Relaxed crystal structures

Na2MnCl6 (R-3), relaxed in r2SCAN:
{"group": "R-3", "cell": {"a": 6.705, "c": 16.344}, "sites": [["Mn", "3a", 0, 0, 0], ["Na", "6c", 0, 0, 0.2237], ["Cl", "18f", 0.241, -0.0625, 0.0806]]}

NaMnI4 (Cc), relaxed in r2SCAN:
{"group": "Cc", "cell": {"a": 8.662, "b": 16.174, "c": 7.647, "beta": 120.6}, "sites": [["Na", "4a", 0, 0.1199, 0], ["Mn", "4a", 0.0122, 0.3935, 0.4804], ["I", "4a", 0.1175, 0.3105, 0.2572], ["I", "4a", 0.2106, 0.1946, 0.8104], ["I", "4a", 0.3447, 0.4383, 0.76], ["I", "4a", 0.389, 0.0377, 0.2171]]}

NaMn2Br6 (C2), relaxed in r2SCAN:
{"group": "C2", "cell": {"a": 6.761, "b": 11.511, "c": 6.064, "beta": 90.38}, "sites": [["Mn", "2a", 0, 0, 0], ["Mn", "2b", 0, 0.3356, 0.5], ["Na", "2b", 0, 0.6691, 0.5], ["Br", "4c", 0.1394, 0.1701, 0.248], ["Br", "4c", 0.1788, -0.1555, 0.2411], ["Br", "4c", -0.3294, -0.0122, 0.2495]]}

NaMnCrCl6 (R3), relaxed in r2SCAN:
{"group": "R3", "cell": {"a": 6.486, "c": 16.79}, "sites": [["Cr", "3a", 0, 0, 0], ["Mn", "3a", 0, 0, 0.4998], ["Na", "3a", 0, 0, 0.2968], ["Cl", "9b", 0.0453, 0.323, 0.0789], ["Cl", "9b", -0.0503, -0.318, -0.0844]]}

NaMnCrI6 (R3), relaxed in r2SCAN:
{"group": "R3", "cell": {"a": 7.402, "c": 19.476}, "sites": [["Cr", "3a", 0, 0, 0], ["Mn", "3a", 0, 0, 0.4985], ["Na", "3a", 0, 0, 0.311], ["I", "9b", 0.0246, 0.3213, 0.0814], ["I", "9b", -0.0373, -0.3202, -0.0854]]}

Na2MnVBr6 (R3), relaxed in r2SCAN:
{"group": "R3", "cell": {"a": 7.065, "c": 18.474}, "sites": [["V", "3a", 0, 0, 0], ["Mn", "3a", 0, 0, 0.502], ["Na", "3a", 0, 0, 0.3019], ["Na", "3a", 0, 0, 0.8002], ["Br", "9b", 0.0515, 0.336, 0.0798], ["Br", "9b", -0.0449, -0.3256, -0.0862]]}
